Relaxed crystal structures

NiSeO3 (Pnma), relaxed in r2SCAN:
{"group": "Pnma", "cell": {"a": 5.897, "b": 7.508, "c": 4.923}, "sites": [["Ni", "4b", 0, 0, 0.5], ["Se", "4c", 0.0211, 0.25, 0.9796], ["O", "4c", 0.0706, 0.25, 0.3259], ["O", "8d", 0.1837, 0.074, 0.8603]]}

AgCu(SeO3)2 (P21/c), relaxed in r2SCAN:
{"group": "P2_1/n", "cell": {"a": 5.397, "b": 6.202, "c": 7.562, "beta": 87.68}, "sites": [["Cu", "2b", 0.5, 0, 0], ["Ag", "2c", 0.5, 0, 0.5], ["Se", "4e", 0.0019, 0.0453, 0.2501], ["O", "4e", 0.3217, 0.0802, 0.2294], ["O", "4e", 0.8891, 0.1856, 0.0764], ["O", "4e", 0.9204, 0.2091, 0.4238]]}

AgSeO3 (Pnma), relaxed in r2SCAN:
{"group": "Pnma", "cell": {"a": 6.429, "b": 7.705, "c": 5.572}, "sites": [["Ag", "4b", 0, 0, 0.5], ["Se", "4c", 0.0476, 0.25, 0.0037], ["O", "4c", 0.0872, 0.25, 0.3125], ["O", "8d", 0.1916, 0.0777, 0.9097]]}

AgNi(SeO3)2 (P21/c), relaxed in r2SCAN:
{"group": "P2_1/n", "cell": {"a": 5.05, "b": 5.924, "c": 8.213, "beta": 86.55}, "sites": [["Ni", "2b", 0.5, 0, 0], ["Ag", "2c", 0.5, 0, 0.5], ["Se", "4e", 0.9772, 0.0315, 0.2316], ["O", "4e", 0.2981, 0.1107, 0.2022], ["O", "4e", 0.8293, 0.1753, 0.0734], ["O", "4e", 0.8774, 0.192, 0.4]]}

AgMn(SeO3)2 (P21/c), relaxed in r2SCAN:
{"group": "P2_1/n", "cell": {"a": 5.344, "b": 6.087, "c": 8.076, "beta": 86.07}, "sites": [["Mn", "2b", 0.5, 0, 0], ["Ag", "2c", 0.5, 0, 0.5], ["Se", "4e", 0.9904, 0.0438, 0.2384], ["O", "4e", 0.3044, 0.1021, 0.1949], ["O", "4e", 0.8468, 0.1708, 0.0823], ["O", "4e", 0.9216, 0.2196, 0.4012]]}

Mn(SeO3)2 (P21/c), relaxed in r2SCAN:
{"group": "P2_1/n", "cell": {"a": 5.068, "b": 6.808, "c": 7.281, "beta": 89.13}, "sites": [["Mn", "2a", 0, 0, 0], ["Se", "4e", 0.4861, 0.1731, 0.2014], ["O", "4e", 0.2001, 0.2166, 0.0862], ["O", "4e", 0.6967, 0.1598, 1.0125], ["O", "4e", 0.5502, 0.4137, 0.2556]]}

AgCu(SeO3)2 (P21/m), relaxed in r2SCAN:
{"group": "P2_1/m", "cell": {"a": 6.076, "b": 7.951, "c": 5.288, "beta": 96.62}, "sites": [["Cu", "2c", 0, 0, 0.5], ["Ag", "2b", 0.5, 0, 0], ["Se", "2e", 0.0235, 0.25, -0.0334], ["Se", "2e", 0.5587, 0.25, 0.4894], ["O", "2e", 0.1129, 0.25, 0.276], ["O", "2e", 0.5779, 0.25, 0.1616], ["O", "4f", 0.1629, 0.0821, 0.84], ["O", "4f", 0.7187, 0.0807, 0.5821]]}

CuAu(SeO3)2 (P21/c), relaxed in r2SCAN:
{"group": "P2_1/n", "cell": {"a": 5.694, "b": 6.382, "c": 7.352, "beta": 87.47}, "sites": [["Cu", "2b", 0.5, 0, 0], ["Au", "2c", 0.5, 0, 0.5], ["Se", "4e", 0.0169, 0.0546, 0.2515], ["O", "4e", 0.3257, 0.0766, 0.2315], ["O", "4e", 0.9233, 0.1941, 0.0689], ["O", "4e", 0.951, 0.2151, 0.4289]]}
